Relaxed crystal structures

MgCl2·H2O (Pnma), relaxed in r2SCAN+rVV10:
{"group": "Pnma", "cell": {"a": 8.827, "b": 3.61, "c": 11.238}, "sites": [["Mg", "4c", 0.1839, 0.25, 0.0216], ["O", "4c", 0.3357, 0.25, 0.1531], ["H", "4c", 0.3105, 0.25, 0.2374], ["H", "4c", 0.4452, 0.25, 0.1448], ["Cl", "4c", 0.1873, 0.25, 0.4098], ["Cl", "4c", 0.4672, 0.25, 0.6271]]}

Mg(OH)Cl (P63mc), relaxed in r2SCAN+rVV10:
{"group": "P6_3mc", "cell": {"a": 3.363, "c": 10.252}, "sites": [["Mg", "2b", "1/3", "2/3", 0], ["O", "2a", 0, 0, 0.0746], ["H", "2a", 0, 0, 0.1691], ["Cl", "2b", "1/3", "2/3", 0.3397]]}

Mg(OH)2 (Pmn21), relaxed in r2SCAN+rVV10:
{"group": "Pmn2_1", "cell": {"a": 3.114, "b": 5.274, "c": 4.61}, "sites": [["Mg", "2a", 0, 0.2283, 0], ["O", "2a", 0, 0.5743, 0.2811], ["O", "2a", 0, 0.9037, 0.7624], ["H", "2a", 0, 0.4614, 0.4472], ["H", "2a", 0, 0.7921, 0.929]]}

Mg(OH)2 (Cm), relaxed in r2SCAN+rVV10:
{"group": "Cm", "cell": {"a": 15.898, "b": 3.117, "c": 4.69, "beta": 91.19}, "sites": [["Mg", "2a", 0.9247, 0, 0.9921], ["Mg", "2a", 0.2508, 0, 0.0146], ["Mg", "2a", 0.5803, 0, 0.4988], ["O", "2a", 0.0307, 0, 0.7453], ["O", "2a", 0.4753, 0, 0.2375], ["O", "2a", 0.8108, 0, 0.2328], ["O", "2a", 0.3589, 0, 0.782], ["O", "2a", 0.1475, 0, 0.2962], ["O", "2a", 0.687, 0, 0.7992], ["H", "2a", 0.0672, 0, 0.9125], ["H", "2a", 0.4411, 0, 0.405], ["H", "2a", 0.8023, 0, 0.4351], ["H", "2a", 0.3479, 0, 0.58], ["H", "2a", 0.1847, 0, 0.4629], ["H", "2a", 0.6492, 0, 0.9588]]}

Mg(OH)2 (Pna21), relaxed in r2SCAN+rVV10:
{"group": "Pna2_1", "cell": {"a": 5.252, "b": 6.126, "c": 4.71}, "sites": [["Mg", "4a", 0.2556, 0.8912, 0], ["O", "4a", 0.4234, 0.1347, 0.7624], ["O", "4a", 0.5952, 0.3837, 0.2907], ["H", "4a", 0.4889, 0.219, 0.9202], ["H", "4a", 0.681, 0.4644, 0.4396]]}

Mg(OH)2 (P31m), relaxed in r2SCAN+rVV10:
{"group": "P31m", "cell": {"a": 5.346, "c": 4.61}, "sites": [["Mg", "1a", 0, 0, 0], ["Mg", "2b", "1/3", "2/3", 0.5072], ["O", "3c", 0.3165, 0, 0.2879], ["O", "3c", 0.6608, 0, 0.763], ["H", "3c", 0.2102, 0, 0.4574], ["H", "3c", 0.5571, 0, 0.9356]]}

Mg(OH)2 (Pmn21), relaxed in r2SCAN+rVV10:
{"group": "Pmn2_1", "cell": {"a": 3.125, "b": 4.757, "c": 5.094}, "sites": [["Mg", "2a", 0, 0.2459, 0.985], ["O", "2a", 0, 0.5256, 0.6731], ["O", "2a", 0, 0.0079, 0.3458], ["H", "2a", 0, 0.6724, 0.8048], ["H", "2a", 0, 0.1563, 0.4761]]}

Mg(OH)2 (Fdd2), relaxed in r2SCAN+rVV10:
{"group": "Fdd2", "cell": {"a": 8.075, "b": 6.02, "c": 5.993}, "sites": [["Mg", "8a", 0, 0, 0], ["O", "16b", 0.2538, 0.9987, 0.008], ["H", "16b", 0.3248, 0.9042, 0.1005]]}

Mg(OH)2 (Pna21), relaxed in r2SCAN+rVV10:
{"group": "Pna2_1", "cell": {"a": 4.256, "b": 8.106, "c": 4.233}, "sites": [["Mg", "4a", 0.0252, 0.6252, 0], ["O", "4a", 0.018, 0.8783, 0.0082], ["O", "4a", 0.003, 0.3724, 0.0058], ["H", "4a", 0.0125, 0.9497, 0.1946], ["H", "4a", 0.1873, 0.3004, 0.0042]]}

Mg2(OH)3Cl (Pmn21), relaxed in r2SCAN+rVV10:
{"group": "Pmn2_1", "cell": {"a": 3.219, "b": 10.354, "c": 5.276}, "sites": [["Mg", "2a", 0, 0.1003, 0], ["Mg", "2a", 0, 0.6019, 0.5707], ["Cl", "2a", 0, 0.7735, 0.2072], ["O", "2a", 0, 0.2773, 0.1808], ["O", "2a", 0, 0.9581, 0.7214], ["O", "2a", 0, 0.5013, 0.9073], ["H", "2a", 0, 0.2675, 0.3627], ["H", "2a", 0, 0.8837, 0.8339], ["H", "2a", 0, 0.5762, 0.0179]]}

Mg2(OH)3Cl (Pm), relaxed in r2SCAN+rVV10:
{"group": "Pm", "cell": {"a": 10.52, "b": 3.233, "c": 5.225, "beta": 93.83}, "sites": [["Mg", "1a", 0.9, 0, 0.989], ["Mg", "1b", 0.6162, 0.5, 0.0108], ["Mg", "1a", 0.3404, 0, 0.0842], ["Mg", "1b", 0.1128, 0.5, 0.5245], ["Cl", "1b", 0.7786, 0.5, 0.676], ["Cl", "1a", 0.4901, 0, 0.7199], ["O", "1a", 0.0329, 0, 0.7279], ["O", "1b", 0.9667, 0.5, 0.2136], ["O", "1a", 0.7187, 0, 0.1459], ["O", "1b", 0.458, 0.5, 0.2041], ["O", "1b", 0.235, 0.5, 0.9014], ["O", "1a", 0.2211, 0, 0.3857], ["H", "1a", 0.1112, 0, 0.8362], ["H", "1b", 0.9028, 0.5, 0.3404], ["H", "1a", 0.725, 0, 0.3318], ["H", "1b", 0.4776, 0.5, 0.3873], ["H", "1b", 0.1653, 0.5, 1.013], ["H", "1a", 0.2897, 0, 0.5199]]}
